Relaxed structures from a DFT study of N at the Σ5 (310)[001] symmetric tilt grain boundary in bcc Mo

They can include metastable forms and reference structures, such as a clean host or a free molecule. Learned potentials proposed many of the starting structures, and made any amorphous part.

A periodic cell (Mo129N), relaxed in r2SCAN with the first 15 atoms held:
130
Lattice="7.8769 4.9818 0 -7.8769 4.9818 0 0 0 26.3914" pbc="T T T"
Mo -4.726 4.444 0
Mo -1.575 4.444 0
Mo 1.575 4.444 0
Mo 4.726 4.444 0
Mo 0 9.426 0
Mo -1.998 1.502 1.194
Mo 1.153 1.502 1.194
Mo -3.573 6.484 1.194
Mo -0.422 6.484 1.194
Mo 2.728 6.484 1.194
Mo -1.153 1.502 25.198
Mo 1.998 1.502 25.198
Mo -2.728 6.484 25.198
Mo 0.422 6.484 25.198
Mo 3.573 6.484 25.198
Mo -3.463 3.504 2.126
Mo -0.311 3.504 2.123
Mo 2.84 3.504 2.128
Mo -1.887 8.486 2.125
Mo 1.265 8.487 2.124
Mo -0.324 0.495 3.123
Mo -5.05 5.478 3.124
Mo -1.901 5.48 3.126
Mo 1.252 5.476 3.121
Mo 4.402 5.476 3.124
Mo -1.888 2.507 4.13
Mo 1.265 2.506 4.134
Mo -3.466 7.49 4.14
Mo -0.315 7.487 4.134
Mo 2.838 7.488 4.131
Mo -6.604 4.496 5.123
Mo -3.455 4.499 5.129
Mo -0.306 4.492 5.117
Mo 2.847 4.494 5.129
Mo 5.995 4.493 5.122
Mo -0.3 1.502 6.114
Mo -5.022 6.49 6.121
Mo -1.876 6.489 6.13
Mo 1.273 6.482 6.106
Mo 4.427 6.482 6.117
Mo -5.021 3.505 7.124
Mo -1.873 3.503 7.12
Mo 1.283 3.501 7.127
Mo -0.299 8.485 7.12
Mo 4.428 3.509 7.153
Mo -6.599 5.493 8.126
Mo -0.295 5.497 8.101
Mo 2.872 5.497 8.13
Mo 6.004 5.489 8.134
Mo -3.448 5.511 8.153
Mo -3.434 2.489 9.097
Mo -0.288 2.503 9.088
Mo 2.886 2.511 9.145
Mo -1.846 7.499 9.13
Mo 1.294 7.48 9.079
Mo -4.99 4.531 10.09
Mo -1.866 4.532 10.109
Mo 1.272 4.526 10.092
Mo -0.315 9.482 10.105
Mo 4.472 4.487 10.265
Mo -1.82 1.51 11.095
Mo 1.31 1.487 11.085
Mo -0.275 6.504 11.078
Mo 2.876 6.489 11.106
Mo -3.304 6.675 11.334
Mo 1.219 8.493 11.934
Mo -3.518 3.517 11.974
Mo -0.399 3.488 11.999
Mo 2.57 3.515 12.063
N 4.706 3.574 12.346
Mo 4.745 5.531 13.11
Mo 0.028 0.517 13.195
Mo -4.712 5.475 13.197
Mo -1.569 5.483 13.234
Mo 1.503 5.598 13.215
Mo -1.318 8.206 13.321
Mo -2.804 3.427 14.394
Mo 3.602 3.398 14.372
Mo 0.404 3.464 14.392
Mo 1.912 8.42 14.372
Mo -1.309 1.419 15.237
Mo 1.851 1.448 15.283
Mo -2.882 6.41 15.331
Mo 3.416 6.418 15.252
Mo 0.201 6.476 15.268
Mo 5.04 4.443 16.249
Mo 0.249 9.424 16.207
Mo -4.458 4.444 16.287
Mo -1.286 4.442 16.286
Mo 1.878 4.46 16.28
Mo -2.868 2.439 17.279
Mo 0.285 2.443 17.279
Mo 3.437 2.447 17.287
Mo -1.292 7.446 17.252
Mo 1.85 7.433 17.284
Mo -2.862 5.438 18.285
Mo 0.298 5.449 18.27
Mo 3.445 5.449 18.256
Mo 6.593 5.449 18.251
Mo -6.016 5.452 18.266
Mo -4.434 3.459 19.264
Mo -1.279 3.46 19.268
Mo 1.874 3.462 19.263
Mo 5.025 3.461 19.263
Mo 0.294 8.446 19.251
Mo 0.299 1.466 20.27
Mo -4.426 6.449 20.282
Mo 1.871 6.449 20.279
Mo 5.026 6.449 20.271
Mo -1.276 6.454 20.261
Mo -5.997 4.464 21.266
Mo -2.844 4.463 21.274
Mo 0.308 4.463 21.27
Mo 3.457 4.467 21.264
Mo 6.607 4.463 21.27
Mo -1.263 2.481 22.261
Mo 1.888 2.482 22.259
Mo -2.837 7.464 22.258
Mo 0.313 7.465 22.253
Mo 3.463 7.463 22.259
Mo 0.324 0.479 23.269
Mo -4.402 5.459 23.273
Mo -1.251 5.462 23.268
Mo 1.899 5.46 23.271
Mo 5.051 5.46 23.268
Mo -2.837 3.492 24.27
Mo 0.313 3.494 24.27
Mo 3.465 3.495 24.266
Mo -1.263 8.477 24.269
Mo 1.888 8.475 24.267

A slab (Mo130N), relaxed in r2SCAN with the first 15 atoms held:
131
Lattice="7.8769 4.9818 0 -7.8769 4.9818 0 0 0 37.72" pbc="T T F"
Mo -1.161 1.522 17.173
Mo 1.989 1.522 17.173
Mo -2.737 6.504 17.173
Mo 0.414 6.504 17.173
Mo 3.565 6.504 17.173
Mo -4.721 4.457 18.357
Mo -1.57 4.457 18.357
Mo 1.581 4.457 18.357
Mo 4.732 4.457 18.357
Mo 0.005 9.439 18.357
Mo -1.973 1.498 19.564
Mo 1.178 1.498 19.564
Mo -3.548 6.48 19.564
Mo -0.397 6.48 19.564
Mo 2.754 6.48 19.564
N -7.551 5.159 6.367
Mo -2.836 3.348 6.466
Mo 3.486 3.35 6.467
Mo 0.324 3.792 6.463
Mo -1.169 8.596 6.485
Mo 1.82 8.593 6.484
Mo -1.185 1.517 7.213
Mo 1.831 1.514 7.212
Mo 0.323 6.538 7.277
Mo -2.851 6.553 7.287
Mo 3.494 6.553 7.288
Mo -4.407 4.504 8.235
Mo -1.268 4.495 8.246
Mo 1.913 4.493 8.246
Mo 5.052 4.503 8.235
Mo 0.323 9.445 8.398
Mo 0.325 2.511 9.23
Mo -2.822 2.479 9.289
Mo 3.472 2.478 9.29
Mo -1.278 7.459 9.279
Mo 1.926 7.458 9.279
Mo -5.96 5.503 10.269
Mo -2.828 5.479 10.271
Mo 0.325 5.494 10.253
Mo 3.479 5.48 10.27
Mo 6.611 5.501 10.268
Mo -4.396 3.503 11.262
Mo -1.251 3.503 11.263
Mo 1.905 3.503 11.264
Mo 5.05 3.503 11.262
Mo 0.327 8.474 11.287
Mo 0.321 1.52 12.256
Mo -4.405 6.489 12.268
Mo -1.256 6.493 12.267
Mo 1.899 6.493 12.267
Mo 5.046 6.489 12.269
Mo 0.32 4.505 13.248
Mo -5.98 4.501 13.26
Mo -2.83 4.497 13.261
Mo 3.471 4.497 13.261
Mo 6.622 4.502 13.259
Mo -1.25 2.516 14.249
Mo 1.897 2.515 14.25
Mo -2.828 7.497 14.244
Mo 3.475 7.497 14.245
Mo 0.324 7.495 14.255
Mo 0.329 0.509 15.244
Mo -1.247 5.49 15.249
Mo 1.904 5.489 15.249
Mo -4.398 5.489 15.252
Mo 5.056 5.49 15.252
Mo -2.839 3.518 16.25
Mo 0.311 3.519 16.243
Mo 3.462 3.518 16.25
Mo -1.265 8.501 16.25
Mo 1.887 8.5 16.251
Mo -3.455 3.494 20.467
Mo -0.305 3.493 20.467
Mo 2.846 3.494 20.466
Mo -1.88 8.476 20.467
Mo 1.271 8.475 20.467
Mo -0.32 0.481 21.474
Mo -5.046 5.463 21.474
Mo -1.895 5.463 21.474
Mo 1.256 5.463 21.474
Mo 4.407 5.463 21.474
Mo -1.889 2.494 22.485
Mo 1.262 2.494 22.485
Mo -3.464 7.476 22.485
Mo -0.313 7.476 22.485
Mo 2.837 7.476 22.485
Mo -6.61 4.48 23.461
Mo -3.46 4.479 23.461
Mo -0.309 4.48 23.461
Mo 2.842 4.48 23.461
Mo 5.993 4.479 23.461
Mo -0.31 1.489 24.459
Mo -5.036 6.471 24.459
Mo -1.885 6.471 24.459
Mo 1.266 6.471 24.459
Mo 4.416 6.471 24.46
Mo -5.043 3.487 25.462
Mo -1.892 3.487 25.462
Mo 1.258 3.487 25.462
Mo 4.409 3.487 25.462
Mo -0.317 8.469 25.462
Mo -6.618 5.473 26.452
Mo -3.467 5.473 26.452
Mo -0.316 5.473 26.452
Mo 2.834 5.473 26.452
Mo 5.985 5.473 26.452
Mo -3.462 2.473 27.462
Mo -0.312 2.473 27.462
Mo 2.839 2.473 27.462
Mo -1.887 7.455 27.462
Mo 1.264 7.455 27.462
Mo -5.037 4.468 28.43
Mo -1.887 4.468 28.431
Mo 1.264 4.468 28.43
Mo 4.415 4.468 28.43
Mo -0.311 9.45 28.431
Mo -1.887 1.493 29.476
Mo 1.264 1.493 29.476
Mo -3.462 6.475 29.476
Mo -0.312 6.475 29.476
Mo 2.839 6.475 29.476
Mo -3.467 3.54 30.438
Mo -0.317 3.541 30.438
Mo 2.834 3.541 30.438
Mo -1.892 8.522 30.438
Mo 1.259 8.522 30.438
Mo -0.312 0.396 31.228
Mo -5.038 5.378 31.228
Mo -1.888 5.378 31.228
Mo 1.263 5.378 31.228
Mo 4.414 5.378 31.228

A slab (Mo130N), relaxed in r2SCAN with the first 15 atoms held:
131
Lattice="7.8769 4.9818 0 -7.8769 4.9818 0 0 0 37.72" pbc="T T F"
Mo -1.161 1.522 17.173
Mo 1.989 1.522 17.173
Mo -2.737 6.504 17.173
Mo 0.414 6.504 17.173
Mo 3.565 6.504 17.173
Mo -4.721 4.457 18.357
Mo -1.57 4.457 18.357
Mo 1.581 4.457 18.357
Mo 4.732 4.457 18.357
Mo 0.005 9.439 18.357
Mo -1.973 1.498 19.564
Mo 1.178 1.498 19.564
Mo -3.548 6.48 19.564
Mo -0.397 6.48 19.564
Mo 2.754 6.48 19.564
N 1.901 2.695 5.535
Mo 0.369 3.483 6.398
Mo 3.433 3.483 6.399
Mo -2.782 3.432 6.494
Mo 1.9 8.333 6.478
Mo -1.297 8.414 6.495
Mo 1.896 1.495 7.293
Mo -1.241 1.598 7.312
Mo 0.312 6.531 7.274
Mo 3.479 6.53 7.275
Mo -2.845 6.579 7.312
Mo -4.407 4.491 8.232
Mo 0.322 9.473 8.232
Mo -1.276 4.531 8.269
Mo 1.895 4.518 8.264
Mo 5.068 4.532 8.27
Mo -2.823 2.502 9.287
Mo 0.319 2.501 9.26
Mo 3.477 2.501 9.26
Mo -1.258 7.483 9.287
Mo 1.898 7.478 9.284
Mo -5.979 5.486 10.256
Mo -2.826 5.483 10.261
Mo 0.315 5.491 10.269
Mo 3.481 5.491 10.27
Mo 6.622 5.483 10.26
Mo -4.404 3.51 11.267
Mo -1.253 3.502 11.278
Mo 1.899 3.503 11.265
Mo 5.052 3.503 11.277
Mo 0.326 8.491 11.267
Mo 0.323 1.519 12.262
Mo -4.41 6.5 12.263
Mo -1.258 6.497 12.264
Mo 1.894 6.499 12.261
Mo 5.045 6.497 12.265
Mo -5.982 4.504 13.258
Mo -2.831 4.506 13.256
Mo 0.321 4.506 13.259
Mo 3.466 4.506 13.259
Mo 6.619 4.505 13.256
Mo -1.252 2.519 14.249
Mo 1.897 2.516 14.247
Mo -2.831 7.501 14.25
Mo 0.322 7.502 14.25
Mo 3.473 7.502 14.249
Mo 0.328 0.512 15.25
Mo -1.249 5.492 15.248
Mo 1.903 5.491 15.244
Mo 5.054 5.493 15.248
Mo -4.4 5.493 15.251
Mo -2.842 3.521 16.248
Mo 0.31 3.521 16.249
Mo 3.46 3.52 16.249
Mo -1.266 8.502 16.248
Mo 1.885 8.501 16.247
Mo -3.454 3.494 20.467
Mo -0.303 3.494 20.467
Mo 2.847 3.494 20.467
Mo -1.878 8.476 20.467
Mo 1.272 8.476 20.467
Mo -0.316 0.481 21.474
Mo -5.043 5.463 21.474
Mo -1.892 5.463 21.474
Mo 1.259 5.463 21.474
Mo 4.41 5.463 21.474
Mo -1.884 2.494 22.485
Mo 1.267 2.495 22.485
Mo -3.459 7.476 22.485
Mo -0.309 7.477 22.485
Mo 2.842 7.477 22.485
Mo -6.605 4.48 23.461
Mo -3.454 4.48 23.461
Mo -0.303 4.48 23.461
Mo 2.847 4.48 23.461
Mo 5.998 4.48 23.462
Mo -0.303 1.49 24.46
Mo -5.03 6.471 24.46
Mo -1.879 6.471 24.46
Mo 1.272 6.472 24.46
Mo 4.423 6.472 24.46
Mo -5.036 3.487 25.463
Mo -1.885 3.487 25.463
Mo 1.266 3.487 25.463
Mo 4.417 3.487 25.463
Mo -0.31 8.469 25.463
Mo -6.61 5.473 26.452
Mo -3.459 5.473 26.452
Mo -0.308 5.473 26.452
Mo 2.843 5.473 26.452
Mo 5.994 5.473 26.452
Mo -3.453 2.474 27.462
Mo -0.303 2.474 27.462
Mo 2.848 2.474 27.462
Mo -1.878 7.455 27.462
Mo 1.273 7.455 27.462
Mo -5.028 4.469 28.431
Mo -1.877 4.469 28.431
Mo 1.274 4.469 28.431
Mo 4.425 4.469 28.431
Mo -0.302 9.451 28.431
Mo -1.877 1.494 29.477
Mo 1.274 1.494 29.477
Mo -3.453 6.476 29.477
Mo -0.302 6.476 29.477
Mo 2.849 6.476 29.477
Mo -3.457 3.542 30.439
Mo -0.307 3.542 30.439
Mo 2.844 3.542 30.439
Mo -1.882 8.523 30.438
Mo 1.269 8.524 30.439
Mo -0.302 0.397 31.229
Mo -5.028 5.379 31.229
Mo -1.877 5.379 31.229
Mo 1.274 5.379 31.229
Mo 4.424 5.379 31.229

A slab (Mo130N), relaxed in r2SCAN with the first 15 atoms held:
131
Lattice="7.8769 4.9818 0 -7.8769 4.9818 0 0 0 37.72" pbc="T T F"
Mo -1.161 1.522 17.173
Mo 1.989 1.522 17.173
Mo -2.737 6.504 17.173
Mo 0.414 6.504 17.173
Mo 3.565 6.504 17.173
Mo -4.721 4.457 18.357
Mo -1.57 4.457 18.357
Mo 1.581 4.457 18.357
Mo 4.732 4.457 18.357
Mo 0.005 9.439 18.357
Mo -1.973 1.498 19.564
Mo 1.178 1.498 19.564
Mo -3.548 6.48 19.564
Mo -0.397 6.48 19.564
Mo 2.754 6.48 19.564
Mo -2.822 3.406 6.492
Mo 0.329 3.406 6.492
Mo 3.48 3.406 6.492
Mo -1.246 8.387 6.492
Mo 1.904 8.387 6.492
Mo -1.25 1.569 7.281
Mo 1.901 1.57 7.281
Mo -2.825 6.551 7.281
Mo 0.326 6.551 7.281
Mo 3.477 6.551 7.281
Mo -4.402 4.504 8.245
Mo -1.251 4.504 8.245
Mo 1.9 4.504 8.245
Mo 5.051 4.504 8.245
Mo 0.324 9.486 8.245
Mo -2.824 2.497 9.289
Mo 0.327 2.497 9.289
Mo 3.478 2.497 9.289
Mo -1.248 7.479 9.289
Mo 1.903 7.479 9.289
Mo -5.976 5.486 10.256
Mo -2.825 5.486 10.256
Mo 0.326 5.486 10.256
Mo 3.477 5.486 10.256
Mo 6.628 5.486 10.256
Mo -4.398 3.504 11.27
Mo -1.247 3.504 11.27
Mo 1.904 3.504 11.27
Mo 5.054 3.504 11.27
Mo 0.328 8.486 11.27
Mo 0.322 1.514 12.264
Mo -4.405 6.496 12.264
Mo -1.254 6.496 12.264
Mo 1.897 6.496 12.264
Mo 5.048 6.496 12.264
Mo -5.981 4.505 13.257
Mo -2.83 4.505 13.257
Mo 0.321 4.505 13.257
Mo 3.472 4.505 13.257
Mo 6.623 4.505 13.257
Mo -1.252 2.519 14.248
Mo 1.899 2.519 14.248
Mo -2.827 7.501 14.248
Mo 0.324 7.501 14.248
Mo 3.474 7.501 14.248
Mo 0.328 0.51 15.247
Mo -4.398 5.492 15.247
Mo -1.247 5.492 15.247
Mo 1.904 5.492 15.247
Mo 5.055 5.492 15.246
Mo -2.841 3.52 16.249
Mo 0.311 3.52 16.249
Mo 3.462 3.52 16.25
Mo -1.265 8.501 16.249
Mo 1.886 8.501 16.249
Mo -3.457 3.492 20.47
Mo -0.306 3.492 20.468
Mo 2.844 3.492 20.467
Mo -1.882 8.474 20.472
Mo 1.269 8.471 20.466
Mo -0.321 0.478 21.473
Mo -5.047 5.459 21.473
Mo -1.896 5.459 21.474
Mo 1.255 5.46 21.479
Mo 4.406 5.458 21.474
Mo -1.889 2.489 22.482
Mo 1.262 2.489 22.489
Mo -3.466 7.47 22.482
Mo -0.314 7.469 22.485
Mo 2.836 7.469 22.485
Mo -6.612 4.469 23.456
Mo -3.461 4.473 23.467
Mo -0.308 4.472 23.461
Mo 2.838 4.472 23.462
Mo 5.991 4.473 23.468
Mo -0.311 1.48 24.459
Mo -5.038 6.462 24.458
Mo -1.887 6.458 24.457
Mo 1.264 6.466 24.47
Mo 4.414 6.458 24.457
Mo -5.043 3.478 25.461
Mo -1.896 3.474 25.46
Mo 1.256 3.486 25.473
Mo 4.408 3.474 25.46
Mo -0.321 8.46 25.461
Mo -6.621 5.453 26.437
Mo -3.466 5.465 26.463
Mo -0.321 5.465 26.46
Mo 2.834 5.467 26.46
Mo 5.978 5.466 26.463
Mo -3.462 2.458 27.45
Mo -1.893 7.441 27.449
Mo -0.331 2.482 27.452
Mo 2.852 2.483 27.451
Mo 1.261 7.455 27.469
Mo -5.013 4.441 28.443
Mo -1.886 4.441 28.433
Mo 4.408 4.442 28.433
Mo -0.34 9.422 28.443
Mo 1.261 4.473 28.492
Mo 1.259 1.444 29.325
Mo -1.888 1.486 29.489
Mo -3.471 6.467 29.489
Mo -0.331 6.458 29.476
Mo 2.849 6.458 29.478
Mo -3.449 3.536 30.434
Mo -1.917 8.515 30.434
Mo 1.255 8.501 30.446
Mo -0.252 3.478 30.51
Mo 2.764 3.478 30.511
Mo -0.236 0.596 31.238
Mo -5.125 5.578 31.237
Mo -1.902 5.316 31.257
Mo 4.421 5.315 31.256
Mo 1.259 5.758 31.261
N 1.256 2.143 31.357
